Relaxed structures from a DFT study of P substituting for Si at the Σ11 (113)[1-10] symmetric tilt grain boundary in fluorite CoSi2

They can include metastable forms and reference structures, such as a clean host or a free molecule. Learned potentials proposed many of the starting structures, and made any amorphous part.

A periodic cell (Co32PSi63), relaxed in r2SCAN:
96
Lattice="10.6311 0 0 0 10.6311 0 0 0 10.6311" pbc="T T T"
Co 5.349 0.037 0.035
Co 7.932 2.619 0.036
Co 10.62 5.308 0.002
Co 2.661 7.98 0.001
Si 1.326 1.327 1.326
Si 3.946 1.33 1.329
P 6.642 1.324 1.322
Si 9.335 1.332 1.33
Si 1.325 3.99 1.329
Si 3.991 3.977 1.323
Si 6.641 4.024 1.33
Si 9.293 3.977 1.328
Si 1.327 6.642 1.326
Si 3.982 6.647 1.33
Si 6.642 6.643 1.326
Si 9.299 6.647 1.33
Si 1.325 9.304 1.33
Si 3.99 9.306 1.328
Si 6.64 9.268 1.329
Si 9.293 9.306 1.323
Co 7.931 0.038 2.618
Co 5.351 2.618 2.618
Co 0 2.66 2.659
Co 2.662 5.308 2.654
Co 7.972 5.318 2.659
Co 5.309 7.97 2.659
Co 10.62 7.981 2.654
Co 2.652 10.628 2.659
Si 1.325 1.331 3.988
Si 3.991 1.324 3.977
Si 6.64 1.331 4.025
Si 9.293 1.329 3.976
Si 1.33 3.986 3.986
Si 4 3.971 3.97
Si 6.644 3.977 3.976
Si 9.301 3.991 3.99
Si 1.325 6.647 3.981
Si 3.982 6.639 3.986
Si 6.64 6.647 3.988
Si 9.302 6.645 3.985
Si 1.323 9.297 3.985
Si 3.979 9.302 3.991
Si 6.639 9.306 3.976
Si 9.281 9.321 3.97
Co 10.62 0.003 5.306
Co 2.662 2.655 5.307
Co 7.973 2.66 5.317
Co 5.316 5.308 5.306
Co 10.63 5.317 5.316
Co 2.652 7.971 5.316
Co 7.967 7.981 5.306
Co 5.309 10.628 5.318
Si 1.326 1.326 6.641
Si 3.982 1.331 6.646
Si 6.642 1.326 6.642
Si 9.299 1.331 6.646
Si 1.325 3.983 6.646
Si 3.982 3.986 6.638
Si 6.641 3.989 6.645
Si 9.302 3.986 6.644
Si 1.326 6.641 6.641
Si 3.989 6.647 6.644
Si 6.642 6.642 6.641
Si 9.292 6.646 6.645
Si 1.325 9.311 6.645
Si 3.982 9.297 6.644
Si 6.64 9.304 6.645
Si 9.302 9.297 6.638
Co 2.661 0.003 7.98
Co 5.31 2.66 7.969
Co 10.621 2.655 7.979
Co 2.653 5.317 7.97
Co 7.967 5.308 7.979
Co 5.315 7.98 7.979
Co 10.629 7.971 7.969
Co 7.973 10.628 7.969
Si 1.325 1.331 9.303
Si 3.99 1.329 9.305
Si 6.64 1.331 9.266
Si 9.294 1.324 9.305
Si 1.323 3.986 9.297
Si 3.98 3.992 9.3
Si 6.64 3.978 9.305
Si 9.281 3.972 9.32
Si 1.324 6.646 9.309
Si 3.982 6.645 9.297
Si 6.641 6.647 9.302
Si 9.302 6.639 9.296
Si 1.329 9.297 9.297
Si 3.999 9.321 9.319
Si 6.644 9.306 9.305
Si 9.301 9.301 9.3
Co 2.652 2.66 10.628
Co 5.31 5.318 10.628
Co 7.973 7.97 10.627
Co -0.001 10.629 10.628

A periodic cell (Co60PSi119), relaxed in r2SCAN with the first 26 atoms held:
180
Lattice="9.3966 6.233 0 -5.638 6.233 0 0 0 24.167" pbc="T T T"
Si -1.751 3.025 0.036
Si 1.753 2.995 0.038
Si 3.632 9.229 0.038
Si 0.128 9.258 0.036
Si -3.774 4.719 1.103
Si 3.744 4.719 1.103
Si 0.012 4.784 1.135
Si 1.891 11.017 1.135
Si -1.89 6.442 1.382
Si 5.627 6.442 1.382
Si 0.009 0.153 1.489
Si 1.889 6.386 1.489
Si 1.903 6.186 22.574
Si 3.783 12.419 22.574
Si -1.891 6.326 22.694
Si 5.626 6.326 22.694
Co -0.003 2.228 22.853
Co 1.876 8.461 22.853
Si -3.765 4.527 23.04
Si 3.752 4.527 23.04
Si -0.001 4.692 23.037
Si 1.878 10.925 23.037
Co -3.831 6.83 24.094
Co 3.687 6.83 24.094
Co 0.06 6.886 24.142
Co 7.578 6.886 24.142
Co -1.873 4.11 2.032
Co 5.644 4.111 2.033
Co 1.87 4.046 2.055
Co 3.749 10.279 2.056
Si 1.882 1.767 2.29
Si -0.001 8.033 2.287
Si 3.761 8 2.29
Si 7.516 8.033 2.287
Si -0.013 3.493 3.292
Si 3.768 3.493 3.278
Si 1.867 9.727 3.293
Si 5.647 9.725 3.277
Co -0.004 1.215 3.484
Co -1.875 7.444 3.454
Co 1.876 7.448 3.484
Co 5.642 7.444 3.454
Si -1.878 5.201 4.056
Si 1.878 5.194 4.051
Si 5.639 5.201 4.057
Si 3.756 11.427 4.051
Si -3.754 6.883 4.726
Si -0.007 6.895 4.749
Si 3.764 6.883 4.726
Si 7.511 6.894 4.748
Co -3.759 4.631 5.254
Co -0.003 4.638 5.264
Co 3.759 4.632 5.256
Co 1.876 10.871 5.265
Si -0.006 2.331 5.556
Si -1.875 8.558 5.55
Si 1.874 8.564 5.558
Si 5.643 8.557 5.551
Si -1.883 4.065 6.444
Si 1.879 4.061 6.434
Si 5.634 4.067 6.448
Si 3.758 10.291 6.434
Co 1.878 1.749 6.73
Co 3.758 7.982 6.731
Co -0.003 8.002 6.771
Co 7.515 7.999 6.77
Si -3.768 5.738 7.25
Si 0.006 5.744 7.254
Si 3.751 5.739 7.254
Si 7.525 5.742 7.256
Si 0.004 1.195 7.956
Si -1.887 7.43 7.96
Si 1.882 7.431 7.958
Si 5.632 7.429 7.962
Co -1.884 5.191 8.506
Co 1.877 5.183 8.511
Co 5.637 5.193 8.514
Co 3.758 11.41 8.511
Si -1.885 2.9 8.746
Si 1.885 2.868 8.677
Si -0.008 9.134 8.747
Si 3.765 9.094 8.682
Si -3.68 4.601 9.701
Si -0.073 4.625 9.677
Si 3.836 4.608 9.702
Si 1.809 10.856 9.686
Co 0.03 2.343 10.004
Co -1.908 8.525 10.018
Co 5.618 8.519 10.021
Co 1.903 8.573 10.008
Si -0.026 0.061 10.488
Si 1.85 6.301 10.496
Si -1.868 6.156 10.605
Si 5.656 6.156 10.618
Co 1.878 4.031 10.774
Co 3.762 10.249 10.774
Si 1.878 1.549 10.939
Si 3.759 7.789 10.957
Si 0 7.96 10.971
Si 7.529 7.956 10.97
Co 0.053 5.66 12.028
Co 7.603 5.659 12.029
Si 3.612 3.224 12.124
Si 0.14 3.252 12.128
Co -3.821 5.59 12.052
Co 3.706 5.6 12.059
Si 2.012 9.483 12.131
Si 5.513 9.455 12.124
Si 1.863 1.452 13.198
Si 3.75 7.696 13.223
Si -0.01 7.765 13.202
Si 7.561 7.768 13.203
Si -1.895 6.04 13.469
Si 5.668 6.045 13.466
Si 1.867 6.087 13.57
Si 3.761 12.322 13.585
Co -1.928 8.387 14.146
Co 1.88 8.416 14.145
Co 5.644 8.364 14.12
Co 0.054 2.219 14.174
Si -0.032 4.514 14.333
Si 3.791 4.481 14.329
Si -3.76 4.434 14.379
Si 1.878 10.7 14.379
P 1.895 2.737 15.381
Si -1.882 2.752 15.371
Si -0.014 8.984 15.368
Si 3.77 8.974 15.377
Co -1.888 5.033 15.537
Co 1.884 4.961 15.546
Co 5.637 5.031 15.536
Co 3.76 11.253 15.571
Si -0.025 1.022 16.145
Si 1.884 7.247 16.125
Si -1.854 7.251 16.146
Si 5.638 7.27 16.14
Si -3.755 5.584 16.831
Si 0.003 5.575 16.8
Si 3.764 5.568 16.821
Si 7.507 5.586 16.812
Co 1.883 1.631 17.296
Co 0.008 7.828 17.333
Co 3.756 7.821 17.341
Co 7.513 7.841 17.342
Si -1.887 3.916 17.637
Si 5.636 3.909 17.635
Si 3.761 10.133 17.642
Si 1.886 3.921 17.658
Si 0.002 2.186 18.509
Si -1.873 8.41 18.518
Si 1.882 8.415 18.515
Si 5.635 8.411 18.527
Co -3.759 4.48 18.847
Co 0.001 4.494 18.809
Co 3.762 4.474 18.848
Co 1.88 10.726 18.813
Si -3.765 6.743 19.311
Si 0.01 6.736 19.337
Si 3.752 6.732 19.341
Si 7.524 6.737 19.338
Si 5.645 5.049 20.042
Si -1.874 5.051 20.038
Si 1.876 5.051 20.041
Si 3.755 11.285 20.036
Co 0.006 1.07 20.584
Co -1.88 7.288 20.581
Co 1.879 7.299 20.593
Co 5.64 7.288 20.592
Si 3.764 3.344 20.825
Si -0.006 3.384 20.76
Si 1.873 9.615 20.761
Si 5.643 9.58 20.824
Si 1.951 1.622 21.761
Si -0.081 7.877 21.779
Si 3.831 7.857 21.766
Si 7.44 7.878 21.779
Co 1.85 3.907 22.082
Co -1.854 3.96 22.094
Co 5.662 3.957 22.096
Co 3.729 10.142 22.081

A periodic cell (Co60PSi119), relaxed in r2SCAN with the first 26 atoms held:
180
Lattice="9.3966 6.233 0 -5.638 6.233 0 0 0 24.167" pbc="T T T"
Si -1.751 3.025 0.036
Si 1.753 2.995 0.038
Si 3.632 9.229 0.038
Si 0.128 9.258 0.036
Si -3.774 4.719 1.103
Si 3.744 4.719 1.103
Si 0.012 4.784 1.135
Si 1.891 11.017 1.135
Si -1.89 6.442 1.382
Si 5.627 6.442 1.382
Si 0.009 0.153 1.489
Si 1.889 6.386 1.489
Si 1.903 6.186 22.574
Si 3.783 12.419 22.574
Si -1.891 6.326 22.694
Si 5.626 6.326 22.694
Co -0.003 2.228 22.853
Co 1.876 8.461 22.853
Si -3.765 4.527 23.04
Si 3.752 4.527 23.04
Si -0.001 4.692 23.037
Si 1.878 10.925 23.037
Co -3.831 6.83 24.094
Co 3.687 6.83 24.094
Co 0.06 6.886 24.142
Co 7.578 6.886 24.142
Co -1.873 4.109 2.032
Co 5.645 4.109 2.032
Co 1.869 4.045 2.054
Co 3.749 10.278 2.056
Si 1.881 1.765 2.29
Si -0.002 8.032 2.287
Si 3.762 8 2.293
Si 7.517 8.032 2.288
Si -0.012 3.489 3.292
Si 3.768 3.488 3.275
Si 1.867 9.723 3.294
Si 5.648 9.721 3.278
Co -0.003 1.211 3.485
Co -1.876 7.44 3.455
Co 1.874 7.445 3.485
Co 5.645 7.44 3.456
Si 1.875 5.19 4.049
Si -1.879 5.195 4.057
Si 5.64 5.197 4.057
Si 3.757 11.421 4.053
Si -3.753 6.875 4.727
Si -0.009 6.889 4.749
Si 3.763 6.877 4.722
Si 7.513 6.888 4.751
Co -3.756 4.623 5.258
Co -0.006 4.631 5.264
Co 3.76 4.625 5.25
Co 1.876 10.865 5.269
Si -1.878 8.551 5.549
Si -0.005 2.323 5.558
Si 5.65 8.548 5.554
Si 1.868 8.557 5.561
Si -1.882 4.052 6.449
Si 1.879 4.052 6.426
Si 5.632 4.055 6.445
Si 3.759 10.283 6.435
Co 1.88 1.738 6.732
Co 3.759 7.974 6.725
Co -0.014 7.991 6.776
Co 7.524 7.986 6.782
Si 3.75 5.731 7.245
Si -3.76 5.724 7.256
Si 0.004 5.734 7.254
Si 7.52 5.727 7.266
Si 1.881 7.422 7.948
Si 0.013 1.18 7.965
Si -1.894 7.41 7.969
Si 5.629 7.407 7.954
Co -1.873 5.171 8.527
Co 1.879 5.176 8.5
Co 5.62 5.165 8.518
Co 3.762 11.4 8.517
Si 1.884 2.878 8.664
Si 3.765 9.079 8.677
Si -1.863 2.879 8.754
Si -0.037 9.113 8.751
Si -3.679 4.57 9.694
Si -0.052 4.598 9.674
Si 3.822 4.588 9.703
Si 1.804 10.841 9.679
Co 0.092 2.311 10.044
Co 5.627 8.495 10.006
Co 1.887 8.562 9.995
Co -1.981 8.48 10.054
Si 1.847 6.299 10.485
Si 9.372 6.257 10.493
Si -1.861 6.102 10.629
Si 5.652 6.142 10.615
Co 1.883 4.053 10.793
Co 3.759 10.213 10.767
Si 3.757 7.781 10.945
P 1.868 1.459 10.977
Si -0.02 7.941 10.956
Si 7.541 7.931 10.956
Co -3.813 5.534 12.043
Co 7.602 5.642 12.011
Co 0.059 5.667 12.024
Si 0.094 3.306 12.131
Si 3.667 3.276 12.129
Co 3.717 5.614 12.066
Si 5.526 9.425 12.117
Si 1.993 9.479 12.121
Si 1.868 1.476 13.17
Si 3.747 7.706 13.219
Si 0.013 7.772 13.188
Si 7.534 7.756 13.186
Si -1.879 6.045 13.467
Si 5.652 6.037 13.469
Si 1.871 6.1 13.575
Si 3.762 12.33 13.567
Co 0.025 2.206 14.111
Co -1.903 8.382 14.092
Co 1.886 8.437 14.139
Co 5.637 8.361 14.118
Si -3.756 4.44 14.36
Si -0.002 4.488 14.381
Si 3.759 4.459 14.381
Si 1.88 10.717 14.372
Si -1.881 2.758 15.355
Si 1.889 2.76 15.37
Si -0.017 8.991 15.359
Si 3.774 8.989 15.374
Co -1.888 5.041 15.531
Co 5.636 5.037 15.539
Co 1.881 5.038 15.571
Co 3.767 11.271 15.559
Si 0.006 1.06 16.118
Si -1.885 7.287 16.124
Si 1.881 7.292 16.134
Si 5.637 7.28 16.142
Si -3.752 5.592 16.826
Si -0.01 5.604 16.805
Si 3.766 5.591 16.832
Si 7.516 5.602 16.804
Co 1.882 1.615 17.344
Co 3.761 7.847 17.348
Co -0.005 7.853 17.333
Co 7.522 7.853 17.33
Si -1.886 3.927 17.628
Si 1.884 3.919 17.639
Si 5.633 3.926 17.632
Si 3.765 10.154 17.634
Si 0.001 2.191 18.512
Si -1.877 8.418 18.525
Si 1.877 8.424 18.514
Si 5.644 8.418 18.525
Co -3.757 4.485 18.847
Co -0.002 4.502 18.806
Co 3.761 4.483 18.85
Co 1.881 10.735 18.807
Si -3.766 6.741 19.336
Si 0.006 6.745 19.331
Si 3.751 6.741 19.338
Si 7.526 6.746 19.329
Si -1.873 5.054 20.039
Si 1.874 5.054 20.035
Si 5.646 5.055 20.039
Si 3.755 11.288 20.035
Co 0 1.071 20.59
Co -1.877 7.291 20.59
Co 1.878 7.304 20.591
Co 5.642 7.291 20.589
Si 3.764 3.349 20.825
Si -0.007 3.388 20.758
Si 1.873 9.621 20.758
Si 5.644 9.583 20.823
Si 1.951 1.624 21.765
Si -0.08 7.88 21.783
Si 3.831 7.857 21.764
Si 7.438 7.879 21.783
Co 1.849 3.909 22.08
Co -1.854 3.961 22.095
Co 5.663 3.961 22.095
Co 3.729 10.142 22.08

A periodic cell (Co60PSi119), relaxed in r2SCAN with the first 26 atoms held:
180
Lattice="9.3966 6.233 0 -5.638 6.233 0 0 0 24.167" pbc="T T T"
Si -1.751 3.025 0.036
Si 1.753 2.995 0.038
Si 3.632 9.229 0.038
Si 0.128 9.258 0.036
Si -3.774 4.719 1.103
Si 3.744 4.719 1.103
Si 0.012 4.784 1.135
Si 1.891 11.017 1.135
Si -1.89 6.442 1.382
Si 5.627 6.442 1.382
Si 0.009 0.153 1.489
Si 1.889 6.386 1.489
Si 1.903 6.186 22.574
Si 3.783 12.419 22.574
Si -1.891 6.326 22.694
Si 5.626 6.326 22.694
Co -0.003 2.228 22.853
Co 1.876 8.461 22.853
Si -3.765 4.527 23.04
Si 3.752 4.527 23.04
Si -0.001 4.692 23.037
Si 1.878 10.925 23.037
Co -3.831 6.83 24.094
Co 3.687 6.83 24.094
Co 0.06 6.886 24.142
Co 7.578 6.886 24.142
Co -1.873 4.111 2.033
Co 5.644 4.111 2.033
Co 1.87 4.046 2.056
Co 3.749 10.28 2.056
Si 1.882 1.767 2.29
Si -0.001 8.033 2.287
Si 3.762 8 2.29
Si 7.516 8.034 2.287
Si -0.013 3.493 3.293
Si 3.768 3.493 3.278
Si 1.867 9.728 3.294
Si 5.647 9.726 3.278
Co -0.003 1.215 3.484
Co -1.875 7.444 3.454
Co 1.876 7.449 3.484
Co 5.643 7.444 3.454
Si -1.878 5.201 4.057
Si 1.877 5.195 4.051
Si 5.64 5.201 4.057
Si 3.756 11.427 4.051
Si -3.753 6.883 4.725
Si -0.007 6.895 4.748
Si 3.764 6.883 4.726
Si 7.511 6.895 4.749
Co -3.759 4.632 5.255
Co -0.003 4.639 5.265
Co 3.76 4.632 5.255
Co 1.876 10.873 5.268
Si -1.874 8.557 5.55
Si -0.006 2.331 5.557
Si 1.874 8.565 5.557
Si 5.643 8.557 5.551
Si -1.883 4.065 6.446
Si 1.879 4.059 6.434
Si 5.634 4.068 6.448
Si 3.759 10.293 6.437
Co 1.879 1.748 6.729
Co 3.759 7.983 6.73
Co -0.002 8.001 6.77
Co 7.515 8 6.771
Si -3.767 5.738 7.252
Si 0.006 5.743 7.256
Si 3.751 5.739 7.251
Si 7.525 5.743 7.26
Si 0.005 1.195 7.958
Si -1.887 7.429 7.96
Si 1.884 7.43 7.955
Si 5.63 7.431 7.963
Co -1.883 5.19 8.509
Co 1.879 5.179 8.51
Co 5.633 5.195 8.516
Co 3.76 11.413 8.517
Si -1.885 2.899 8.747
Si 1.885 2.862 8.68
Si -0.006 9.138 8.741
Si 3.766 9.096 8.682
Si -3.68 4.602 9.704
Si -0.071 4.623 9.683
Si 3.835 4.605 9.701
Si 1.808 10.862 9.687
Co 0.032 2.337 10.006
Co -1.904 8.525 10.017
Co 5.61 8.522 10.023
Co 1.907 8.577 10.002
Si -0.02 0.064 10.5
Si 1.858 6.296 10.488
Si -1.869 6.155 10.608
Si 5.645 6.16 10.619
Co 1.883 4.019 10.775
Co 3.762 10.254 10.781
Si 0.005 7.946 10.943
Si 1.885 1.559 10.964
Si 3.754 7.796 10.966
Si 7.524 7.954 10.963
Co 0.068 5.651 12.008
Co 7.59 5.656 12.02
Si 3.637 3.229 12.122
Si 0.122 3.255 12.126
Co -3.804 5.602 12.076
Co 3.682 5.609 12.072
Si 1.989 9.49 12.123
Si 5.517 9.459 12.127
Si 1.893 1.476 13.23
Si 3.721 7.71 13.232
Si 0.01 7.753 13.168
Si 7.533 7.763 13.194
Si -1.86 6.034 13.478
Si 5.639 6.038 13.469
Si 1.847 6.103 13.58
Si 3.767 12.338 13.572
Co 0.02 2.196 14.142
Co -1.846 8.394 14.145
Co 5.621 8.359 14.122
Co 1.843 8.459 14.166
Si 3.731 4.483 14.341
Si 1.905 10.756 14.332
Si -3.757 4.44 14.375
Si -0.006 4.469 14.383
Si -1.891 2.746 15.363
Si 1.896 2.755 15.385
P -0.012 8.979 15.358
Si 3.765 8.987 15.383
Co -1.885 5.028 15.542
Co 5.633 4.97 15.524
Co 1.878 5.032 15.569
Co 3.765 11.263 15.565
Si 0.003 1.048 16.136
Si 5.637 7.244 16.128
Si -1.911 7.251 16.146
Si 1.908 7.262 16.14
Si -3.758 5.577 16.835
Si -0.009 5.6 16.809
Si 3.77 5.569 16.827
Si 7.511 5.581 16.799
Co 3.769 7.825 17.344
Co 7.511 7.829 17.331
Co -0.001 7.876 17.28
Co 1.878 1.605 17.352
Si -1.888 3.908 17.635
Si 1.882 3.912 17.645
Si 3.766 10.138 17.642
Si 5.634 3.931 17.654
Si -0.008 2.187 18.515
Si -1.874 8.414 18.52
Si 1.88 8.42 18.504
Si 5.643 8.409 18.527
Co -0.004 4.501 18.806
Co 1.881 10.729 18.809
Co -3.757 4.476 18.853
Co 3.76 4.477 18.852
Si -3.767 6.734 19.341
Si 0.006 6.749 19.304
Si 3.752 6.734 19.342
Si 7.524 6.739 19.337
Si -1.872 5.052 20.039
Si 1.871 5.053 20.035
Si 5.646 5.053 20.046
Si 3.754 11.284 20.038
Co -0.001 1.068 20.592
Co -1.872 7.29 20.581
Co 1.873 7.304 20.582
Co 5.64 7.288 20.593
Si 3.765 3.346 20.826
Si -0.008 3.386 20.758
Si 1.872 9.617 20.76
Si 5.644 9.578 20.827
Si 1.953 1.623 21.76
Si -0.079 7.877 21.78
Si 3.827 7.856 21.761
Si 7.438 7.878 21.784
Co 1.85 3.908 22.08
Co -1.854 3.96 22.096
Co 5.663 3.958 22.097
Co 3.728 10.141 22.081

A periodic cell (Co60PSi119), relaxed in r2SCAN with the first 26 atoms held:
180
Lattice="9.3966 6.233 0 -5.638 6.233 0 0 0 24.167" pbc="T T T"
Si -1.751 3.025 0.036
Si 1.753 2.995 0.038
Si 3.632 9.229 0.038
Si 0.128 9.258 0.036
Si -3.774 4.719 1.103
Si 3.744 4.719 1.103
Si 0.012 4.784 1.135
Si 1.891 11.017 1.135
Si -1.89 6.442 1.382
Si 5.627 6.442 1.382
Si 0.009 0.153 1.489
Si 1.889 6.386 1.489
Si 1.903 6.186 22.574
Si 3.783 12.419 22.574
Si -1.891 6.326 22.694
Si 5.626 6.326 22.694
Co -0.003 2.228 22.853
Co 1.876 8.461 22.853
Si -3.765 4.527 23.04
Si 3.752 4.527 23.04
Si -0.001 4.692 23.037
Si 1.878 10.925 23.037
Co -3.831 6.83 24.094
Co 3.687 6.83 24.094
Co 0.06 6.886 24.142
Co 7.578 6.886 24.142
Co -1.873 4.109 2.033
Co 5.644 4.11 2.032
Co 1.869 4.045 2.056
Co 3.749 10.278 2.054
Si 1.883 1.767 2.292
Si -0.001 8.032 2.288
Si 3.76 7.999 2.292
Si 7.514 8.032 2.287
Si -0.013 3.491 3.292
Si 3.768 3.489 3.277
Si 1.867 9.722 3.292
Si 5.646 9.721 3.276
Co -0.004 1.212 3.483
Co -1.873 7.441 3.457
Co 1.875 7.445 3.486
Co 5.64 7.44 3.456
Si 3.756 11.423 4.049
Si -1.878 5.197 4.057
Si 1.876 5.191 4.052
Si 5.637 5.197 4.058
Si -3.754 6.877 4.723
Si 3.762 6.88 4.731
Si 7.509 6.888 4.744
Si -0.006 6.891 4.754
Co -3.76 4.625 5.253
Co -0.004 4.633 5.266
Co 3.757 4.626 5.255
Co 1.877 10.864 5.264
Si -0.007 2.326 5.555
Si -1.872 8.551 5.554
Si 1.872 8.558 5.56
Si 5.637 8.55 5.553
Si -1.885 4.054 6.443
Si 1.877 4.053 6.437
Si 5.632 4.056 6.443
Si 3.759 10.283 6.433
Co 1.877 1.741 6.726
Co 3.749 7.977 6.742
Co 0.002 7.995 6.781
Co 7.514 7.988 6.767
Si -3.765 5.729 7.25
Si 7.524 5.734 7.25
Si 0.006 5.736 7.258
Si 3.744 5.732 7.252
Si 0.005 1.184 7.95
Si -1.891 7.415 7.955
Si 1.88 7.432 7.987
Si 5.63 7.418 7.955
Co -1.884 5.177 8.508
Co 1.875 5.177 8.516
Co 5.628 5.179 8.501
Co 3.764 11.395 8.516
Si -1.888 2.888 8.741
Si 1.882 2.854 8.677
Si 3.761 9.085 8.691
Si -0.008 9.124 8.758
Si 1.816 10.86 9.632
Si -3.684 4.586 9.699
Si -0.075 4.608 9.683
Si 3.832 4.587 9.698
Co 0.024 2.321 9.998
Co -1.912 8.504 10.008
Co 5.611 8.509 10.012
Co 1.904 8.597 10.073
Si -0.018 0.053 10.487
Si 1.853 6.283 10.498
Si -1.876 6.136 10.609
Si 5.654 6.135 10.602
Co 1.878 3.999 10.771
Co 3.742 10.246 10.805
Si 1.876 1.545 10.955
Si 3.775 7.741 10.951
Si -0.022 7.904 10.958
Si 7.521 7.936 10.957
Co 0.064 5.613 12.014
Co 7.583 5.624 12.017
Si 0.116 3.236 12.123
Si 3.637 3.2 12.12
Co -3.823 5.586 12.062
Co 3.708 5.555 12.059
Si 5.52 9.443 12.119
P 2.049 9.567 12.122
Si 1.868 1.457 13.22
Si -0.004 7.728 13.183
Si 3.77 7.67 13.204
Si 7.535 7.751 13.188
Si -1.872 6.023 13.469
Si 5.651 6.026 13.469
Si 1.873 6.091 13.56
Si 3.756 12.328 13.586
Co 0.01 2.19 14.142
Co -1.889 8.356 14.122
Co 5.636 8.362 14.115
Co 1.899 8.476 14.06
Si -3.754 4.438 14.377
Si 3.759 4.434 14.372
Si -0.003 4.47 14.372
Si 1.885 10.73 14.415
Si -0.001 8.986 15.342
Si -1.887 2.751 15.362
Si 1.892 2.756 15.374
Si 3.773 8.986 15.361
Co -1.881 5.031 15.541
Co 5.634 5.032 15.538
Co 1.882 5.041 15.556
Co 3.77 11.263 15.576
Si 0.006 1.052 16.14
Si -1.881 7.275 16.143
Si 1.884 7.303 16.088
Si 5.639 7.276 16.14
Si -3.747 5.588 16.835
Si -0.001 5.6 16.803
Si 3.763 5.588 16.824
Si 7.514 5.599 16.815
Co 1.885 1.613 17.349
Co 3.756 7.845 17.331
Co 7.517 7.847 17.339
Co 0.01 7.853 17.319
Si -1.884 3.921 17.634
Si 1.886 3.921 17.632
Si 5.634 3.922 17.63
Si 3.765 10.147 17.641
Si 0.001 2.19 18.516
Si -1.868 8.416 18.522
Si 1.881 8.421 18.51
Si 5.637 8.415 18.523
Co 0.003 4.501 18.807
Co 3.762 4.482 18.846
Co 1.879 10.73 18.811
Co -3.756 4.48 18.852
Si -3.765 6.739 19.338
Si 0.01 6.746 19.323
Si 3.751 6.741 19.329
Si 7.525 6.742 19.335
Si -1.87 5.053 20.039
Si 1.877 5.054 20.033
Si 5.644 5.053 20.04
Si 3.755 11.286 20.037
Co 0 1.069 20.592
Co -1.873 7.29 20.587
Co 1.88 7.302 20.589
Co 5.639 7.289 20.589
Si 3.765 3.348 20.823
Si -0.007 3.387 20.758
Si 1.872 9.618 20.76
Si 5.643 9.58 20.826
Si 1.953 1.625 21.763
Si -0.078 7.878 21.781
Si 3.83 7.857 21.764
Si 7.437 7.878 21.783
Co 1.85 3.909 22.079
Co -1.854 3.96 22.095
Co 5.663 3.96 22.096
Co 3.729 10.142 22.082
